Relaxed structures: F-43m ZnS(110) on C2/c Y2MoO6(010)

4 cells of ZnS(110) on 1 of Y2MoO6(010), with [001] along [001]; the film is strained by +2.2% and −0.9% in the plane and −0.1% along its normal. The learned potential PET-MAD placed the film on the substrate, for up to three pairs of terminations. DFT then relaxed up to 6 Å on each side of the interface, with the rest of the substrate held and the rest of the film rigid, and the same atoms of each slab alone.

The interface (16 Mo, 96 O, 40 S, 32 Y and 40 Zn atoms), relaxed in r2SCAN+rVV10:
224
Lattice="5.3349 0 0 0.2295 15.4876 0 0 0 53.76" pbc="T T F"
O 4.602 1.832 6.754
O 2.706 6.643 6.871
O 5.028 9.293 6.929
O 0.609 14.278 6.878
O 4.788 4.743 7.011
O 3.155 11.379 7.12
Y 0.664 2.935 7.721
Y 4.351 0.043 7.815
Mo 3.601 5.619 7.991
Y 1.6 12.899 7.995
Mo 4.153 10.276 8.088
Y 1.2 7.891 8.168
O 2.533 4.261 8.557
O 5.278 11.563 8.8
O 4.951 6.499 8.929
O 2.761 9.375 8.885
O 2.963 14.338 9.016
O 0.271 1.272 9.21
O 2.461 6.679 9.521
O 5.337 9.119 9.527
O 2.972 1.607 9.639
O 5.309 3.725 9.734
O 5.512 13.968 9.69
O 2.746 11.96 9.882
Mo 4.069 13.094 10.444
Mo 4.267 2.417 10.527
Y 1.433 0.011 10.572
Y 1.59 5.123 10.809
Y 1.263 10.387 10.826
Y 4.075 7.745 10.854
O 3.381 3.644 11.497
O 4.848 11.877 11.501
O 3.409 14.244 11.641
O 4.901 1.254 11.729
O 0.148 6.322 11.849
O 2.721 9.179 11.858
O 2.831 6.325 12.271
O 5.401 9.163 12.271
O 2.194 1.238 12.412
O 0.703 14.25 12.412
O 0.738 3.647 12.629
O 2.159 11.84 12.629
Y 4.282 5.131 13.345
Y 1.448 7.744 13.252
Y 3.95 10.356 13.345
Y 4.001 0 13.554
Mo 1.553 2.388 13.624
Mo 1.344 13.099 13.624
O 2.78 3.549 14.318
O 5.452 11.939 14.318
O 0.153 1.635 14.491
O 2.744 13.852 14.491
O 5.384 6.614 14.663
O 2.848 8.874 14.663
O 2.733 1.13 14.968
O 5.499 14.358 14.968
O 2.629 6.108 15.14
O 0.268 9.379 15.14
O 5.337 4.195 15.312
O 2.895 11.293 15.312
Mo 1.23 5.355 16.007
Mo 1.668 10.132 16.007
Y 4.116 7.744 16.076
Y 3.835 2.612 16.286
Y 4.397 12.875 16.286
Y 1.334 0 16.378
O 2.045 4.096 17.002
O 0.852 11.391 17.002
O 0.588 6.506 17.219
O 2.309 8.982 17.219
O 5.286 1.419 17.359
O 2.946 14.069 17.359
O 2.619 1.419 17.761
O 0.278 14.069 17.761
O 3.255 6.506 17.902
O 4.976 8.982 17.902
O 4.712 4.096 18.119
O 3.52 11.391 18.119
Y 4.001 0 18.743
Y 1.167 2.612 18.835
Y 1.73 12.875 18.835
Y 1.448 7.744 19.044
Mo 3.897 5.355 19.114
Mo 4.335 10.132 19.114
O 2.67 4.195 19.808
O 0.227 11.293 19.808
O 5.296 6.108 19.981
O 2.936 9.379 19.981
O 0.066 1.13 20.153
O 2.832 14.358 20.153
O 2.717 6.614 20.458
O 0.18 8.874 20.458
O 2.821 1.635 20.63
O 5.411 13.852 20.63
O 0.113 3.549 20.803
O 2.785 11.939 20.803
Mo 4.22 2.388 21.497
Mo 4.012 13.099 21.497
Y 1.334 0 21.567
Y 1.615 5.131 21.776
Y 1.282 10.356 21.776
Y 4.116 7.744 21.868
O 3.405 3.647 22.492
O 4.827 11.84 22.492
O 4.862 1.238 22.709
O 3.37 14.25 22.709
O 0.162 6.315 22.839
O 2.733 9.169 22.873
O 2.836 6.324 23.208
O 5.4 9.166 23.239
O 2.198 1.256 23.438
O 0.706 14.295 23.445
O 2.169 11.873 23.636
O 0.744 3.631 23.67
Y 1.45 7.731 24.23
Y 4.256 5.135 24.33
Y 3.95 10.332 24.36
Mo 1.314 13.094 24.608
Y 4.242 15.478 24.556
Mo 1.58 2.398 24.666
O 5.286 12.07 25.125
O 2.76 3.603 25.406
O 2.645 13.971 25.519
O 0.257 1.563 25.552
O 5.369 6.582 25.574
O 2.764 8.927 25.722
O 2.668 6.258 25.938
O 2.871 1.172 25.959
O 0.163 9.281 26.07
O 5.365 14.385 26.128
O 2.873 11.37 26.282
O 0.099 4.136 26.392
Mo 1.335 5.379 26.882
Mo 1.568 10.19 26.905
Y 4.158 7.718 26.979
Y 1.399 0.051 27.233
Y 4.083 12.946 27.293
Y 3.662 2.715 27.448
O 0.555 11.485 27.476
O 2.428 4.534 27.95
O 0.688 6.547 28.048
O 1.952 1.872 28.318
O 2.39 13.846 28.306
O 2.02 9.401 28.406
S 4.809 0.245 29.497
S 4.849 4.023 29.797
S 4.613 8.124 29.841
Zn 1.17 13.724 29.811
Zn 0.911 2.153 29.89
S 4.924 11.968 29.897
Zn 0.461 6.133 30.079
Zn 0.708 9.937 30.06
Zn 3.558 0.253 31.531
Zn 3.478 4.088 31.66
S 2.14 6.066 31.661
S 2.206 2.156 31.766
Zn 3.382 8.051 31.783
S 2.202 10.032 31.79
Zn 3.595 11.95 31.767
S 2.354 13.896 31.759
S 4.765 0.294 33.565
Zn 0.783 2.194 33.61
S 4.816 4.151 33.594
Zn 0.827 6.059 33.614
S 4.859 8.018 33.598
S 4.95 11.931 33.648
Zn 0.958 13.863 33.618
Zn 0.839 9.963 33.664
Zn 3.416 0.279 35.508
S 2.129 2.227 35.507
Zn 3.473 4.151 35.508
S 2.187 6.099 35.507
Zn 3.531 8.022 35.508
S 2.244 9.971 35.507
Zn 3.588 11.894 35.508
S 2.301 13.843 35.507
S 4.768 0.291 37.404
Zn 0.777 2.215 37.405
S 4.825 4.163 37.404
Zn 0.835 6.086 37.405
S 4.883 8.035 37.404
Zn 0.892 9.958 37.405
S 4.94 11.907 37.404
Zn 0.949 13.83 37.405
Zn 3.416 0.279 39.301
S 2.129 2.227 39.3
Zn 3.473 4.151 39.301
S 2.187 6.099 39.3
Zn 3.531 8.022 39.301
S 2.244 9.971 39.3
Zn 3.588 11.894 39.301
S 2.301 13.843 39.3
S 4.768 0.291 41.197
Zn 0.777 2.215 41.198
S 4.825 4.163 41.197
Zn 0.835 6.086 41.198
S 4.883 8.035 41.197
Zn 0.892 9.958 41.198
S 4.94 11.907 41.197
Zn 0.949 13.83 41.198
Zn 3.408 0.269 43.068
S 2.115 2.219 43.111
Zn 3.465 4.141 43.068
S 2.172 6.091 43.111
Zn 3.523 8.013 43.068
S 2.229 9.963 43.111
Zn 3.58 11.885 43.068
S 2.287 13.835 43.111
S 4.771 0.279 44.972
S 4.828 4.151 44.972
S 4.886 8.023 44.972
S 4.943 11.895 44.972
Zn 0.782 2.204 45.064
Zn 0.839 6.075 45.064
Zn 0.896 9.947 45.064
Zn 0.954 13.819 45.064
Zn 3.038 0.257 46.448
Zn 3.095 4.129 46.448
Zn 3.153 8.001 46.448
Zn 3.21 11.873 46.448
S 2.044 2.209 46.994
S 2.102 6.08 46.994
S 2.159 9.952 46.994
S 2.216 13.824 46.994

The strained slab of F-43m ZnS(110) alone (40 S and 40 Zn atoms), relaxed in r2SCAN+rVV10:
80
Lattice="5.3349 0 0 0.2295 15.4876 0 0 0 30.72" pbc="T T F"
S 4.689 0.298 6.717
S 4.744 4.17 6.717
S 4.803 8.042 6.715
S 4.861 11.912 6.717
Zn 0.406 2.22 7.262
Zn 0.461 6.091 7.262
Zn 0.521 9.963 7.26
Zn 0.577 13.834 7.262
Zn 3.429 0.288 8.652
S 2.14 2.236 8.744
Zn 3.486 4.162 8.653
S 2.195 6.109 8.744
Zn 3.546 8.031 8.651
S 2.255 9.979 8.743
Zn 3.602 11.904 8.652
S 2.311 13.851 8.744
S 4.762 0.297 10.605
Zn 0.778 2.22 10.647
S 4.819 4.169 10.605
Zn 0.835 6.091 10.648
S 4.877 8.042 10.606
Zn 0.894 9.963 10.647
S 4.934 11.913 10.606
Zn 0.951 13.835 10.648
Zn 3.43 0.283 12.519
S 2.144 2.231 12.518
Zn 3.488 4.154 12.519
S 2.201 6.103 12.518
Zn 3.545 8.026 12.519
S 2.259 9.975 12.518
Zn 3.602 11.898 12.519
S 2.316 13.847 12.518
S 4.783 0.295 14.415
Zn 0.792 2.219 14.416
S 4.84 4.167 14.415
Zn 0.849 6.09 14.416
S 4.897 8.039 14.415
Zn 0.906 9.962 14.416
S 4.955 11.911 14.415
Zn 0.964 13.834 14.416
Zn 3.43 0.283 16.312
S 2.144 2.231 16.312
Zn 3.488 4.154 16.312
S 2.201 6.103 16.312
Zn 3.545 8.026 16.312
S 2.259 9.975 16.312
Zn 3.602 11.898 16.312
S 2.316 13.847 16.312
S 4.783 0.295 18.208
Zn 0.792 2.219 18.209
S 4.84 4.167 18.208
Zn 0.849 6.09 18.209
S 4.897 8.039 18.208
Zn 0.906 9.962 18.209
S 4.955 11.911 18.208
Zn 0.964 13.834 18.209
Zn 3.422 0.273 20.079
S 2.129 2.223 20.122
Zn 3.48 4.145 20.079
S 2.186 6.095 20.122
Zn 3.537 8.017 20.079
S 2.244 9.967 20.122
Zn 3.594 11.889 20.079
S 2.301 13.839 20.122
S 4.785 0.283 21.983
S 4.843 4.155 21.983
S 4.9 8.027 21.983
S 4.957 11.899 21.983
Zn 0.796 2.208 22.075
Zn 0.853 6.079 22.075
Zn 0.911 9.951 22.075
Zn 0.968 13.823 22.075
Zn 3.052 0.261 23.459
Zn 3.11 4.133 23.459
Zn 3.167 8.005 23.459
Zn 3.224 11.877 23.459
S 2.058 2.213 24.005
S 2.116 6.085 24.005
S 2.173 9.956 24.005
S 2.231 13.828 24.005

The interface (16 Mo, 96 O, 40 S, 32 Y and 40 Zn atoms), relaxed in r2SCAN+rVV10:
224
Lattice="5.3349 0 0 0.2295 15.4876 0 0 0 53.76" pbc="T T F"
O 2.655 1.366 6.795
O 3.098 6.318 6.8
O 5.146 9.162 6.799
O 0.233 14.112 6.797
O 5.03 4.219 7.024
O 3.21 11.257 7.028
Y 4.002 -0.001 7.705
Y 1.408 2.579 7.841
Y 1.492 12.906 7.842
Mo 3.98 5.308 7.932
Mo 4.264 10.169 7.931
Y 1.456 7.74 8.074
O 2.839 4.1 8.703
O 5.406 11.378 8.699
O 5.296 6.224 8.817
O 2.955 9.25 8.822
O 0.094 1.167 8.946
O 2.806 14.321 8.947
O 2.697 6.583 9.416
O 0.216 8.896 9.417
O 2.828 1.614 9.603
O 5.408 13.868 9.603
O 0.17 3.559 9.766
O 2.731 11.927 9.764
Mo 4.236 2.438 10.411
Mo 3.996 13.052 10.412
Y 1.333 0 10.456
Y 1.63 5.154 10.707
Y 1.266 10.335 10.707
Y 4.116 7.745 10.758
O 3.411 3.648 11.428
O 4.821 11.84 11.428
O 4.881 1.24 11.565
O 3.35 14.248 11.567
O 0.159 6.322 11.764
O 2.737 9.167 11.765
O 2.831 6.325 12.185
O 5.401 9.163 12.185
O 2.194 1.238 12.326
O 0.703 14.25 12.326
O 0.738 3.647 12.543
O 2.159 11.84 12.543
Y 1.448 7.744 13.166
Y 4.282 5.131 13.258
Y 3.95 10.356 13.258
Y 4.001 0 13.468
Mo 1.553 2.388 13.538
Mo 1.344 13.099 13.538
O 2.78 3.549 14.232
O 5.452 11.939 14.232
O 0.153 1.635 14.404
O 2.744 13.852 14.404
O 5.384 6.614 14.577
O 2.848 8.874 14.577
O 2.733 1.13 14.881
O 5.499 14.358 14.881
O 2.629 6.108 15.054
O 0.268 9.379 15.054
O 5.337 4.195 15.226
O 2.895 11.293 15.226
Mo 1.23 5.355 15.92
Mo 1.668 10.132 15.92
Y 4.116 7.744 15.99
Y 3.835 2.612 16.2
Y 4.397 12.875 16.2
Y 1.334 0 16.292
O 2.045 4.096 16.916
O 0.852 11.391 16.916
O 0.588 6.506 17.132
O 2.309 8.982 17.132
O 5.286 1.419 17.273
O 2.946 14.069 17.273
O 2.619 1.419 17.675
O 0.278 14.069 17.675
O 3.255 6.506 17.816
O 4.976 8.982 17.816
O 4.712 4.096 18.033
O 3.52 11.391 18.033
Y 4.001 0 18.656
Y 1.167 2.612 18.749
Y 1.73 12.875 18.749
Mo 3.897 5.355 19.028
Y 1.448 7.744 18.958
Mo 4.335 10.132 19.028
O 2.67 4.195 19.722
O 0.227 11.293 19.722
O 5.296 6.108 19.895
O 2.936 9.379 19.895
O 0.066 1.13 20.067
O 2.832 14.358 20.067
O 2.717 6.614 20.372
O 0.18 8.874 20.372
O 2.821 1.635 20.544
O 5.411 13.852 20.544
O 0.113 3.549 20.716
O 2.785 11.939 20.716
Mo 4.22 2.388 21.411
Mo 4.012 13.099 21.411
Y 1.334 0 21.48
Y 1.615 5.131 21.69
Y 1.282 10.356 21.69
Y 4.116 7.744 21.782
O 3.405 3.647 22.406
O 4.827 11.84 22.406
O 4.862 1.238 22.623
O 3.37 14.25 22.623
O 2.726 9.156 22.749
O 0.164 6.316 22.798
O 2.836 6.321 23.149
O 5.393 9.159 23.16
O 2.223 1.182 23.368
O 0.688 14.247 23.383
O 0.721 3.638 23.546
O 2.136 11.861 23.507
Y 1.444 7.73 24.151
Y 3.923 10.346 24.23
Y 4.289 5.185 24.313
Y 4.057 0.012 24.508
Mo 1.617 2.426 24.486
Mo 1.335 13.069 24.549
O 2.964 3.425 25.031
O 5.38 11.947 25.185
O 2.724 13.95 25.326
O 0.347 1.557 25.466
O 2.741 8.936 25.527
O 0.114 6.625 25.686
O 2.724 6.206 25.931
O 5.41 9.354 26.002
O 5.436 14.329 26.018
O 3.02 1.102 26.097
O 2.729 11.405 26.113
O 5.349 4.172 26.278
Mo 1.461 10.246 26.815
Mo 1.376 5.3 26.856
Y 3.991 7.811 26.891
Y 1.431 0.012 27.136
Y 4.12 12.845 27.146
Y 4.284 2.523 27.338
O 2.407 4.011 27.388
O 0.557 11.391 27.749
O 2.301 13.643 27.961
O 2.139 9.192 28.056
O 0.748 1.733 28.269
O 1.081 6.152 28.359
S 3.565 0.133 29.616
S 3.842 7.607 29.742
Zn 1.973 1.959 29.772
S 3.561 3.779 29.813
S 3.73 11.591 29.789
Zn 2.513 13.607 29.88
Zn 2.42 5.779 29.982
Zn 2.653 9.581 30.037
Zn 4.79 0.06 31.581
Zn 5.103 11.628 31.625
S 1.032 13.593 31.629
Zn 4.893 3.81 31.69
S 0.959 5.721 31.736
Zn 5.096 7.686 31.703
S 1.042 9.639 31.662
S 0.854 1.907 31.758
S 3.728 11.601 33.544
Zn 2.399 13.545 33.541
Zn 2.265 1.905 33.591
S 3.583 3.838 33.604
Zn 2.333 5.789 33.608
S 3.667 7.719 33.552
Zn 2.389 9.683 33.584
S 3.763 15.448 33.554
S 0.899 1.908 35.465
Zn 4.947 3.856 35.465
S 0.956 5.78 35.465
Zn 5.004 7.728 35.465
S 1.013 9.652 35.465
Zn 5.062 11.6 35.465
S 1.071 13.524 35.465
Zn 5.119 15.472 35.465
Zn 2.251 1.92 37.362
S 3.595 3.844 37.361
Zn 2.308 5.792 37.362
S 3.652 7.716 37.361
Zn 2.366 9.664 37.362
S 3.709 11.588 37.361
Zn 2.423 13.536 37.362
S 3.767 15.46 37.361
S 0.899 1.908 39.258
Zn 4.947 3.856 39.259
S 0.956 5.78 39.258
Zn 5.004 7.728 39.259
S 1.013 9.652 39.258
Zn 5.062 11.6 39.259
S 1.071 13.524 39.258
Zn 5.119 15.472 39.259
Zn 2.251 1.92 41.155
S 3.595 3.844 41.154
Zn 2.308 5.792 41.155
S 3.652 7.716 41.154
Zn 2.366 9.664 41.155
S 3.709 11.588 41.154
Zn 2.423 13.536 41.155
S 3.767 15.46 41.154
Zn 4.955 3.865 43.026
Zn 5.012 7.737 43.026
Zn 5.07 11.609 43.026
Zn 5.127 15.481 43.026
S 0.913 1.915 43.068
S 0.971 5.787 43.068
S 1.028 9.659 43.068
S 1.085 13.531 43.068
S 3.592 3.855 44.93
S 3.65 7.727 44.93
S 3.707 11.599 44.93
S 3.764 15.471 44.93
Zn 2.246 1.931 45.021
Zn 2.304 5.803 45.021
Zn 2.361 9.675 45.021
Zn 2.418 13.547 45.021
Zn 5.268 0.006 46.406
Zn 5.325 3.878 46.406
Zn 5.382 7.75 46.406
Zn 5.44 11.621 46.406
S 0.984 1.926 46.952
S 1.041 5.798 46.952
S 1.099 9.67 46.952
S 1.156 13.542 46.952
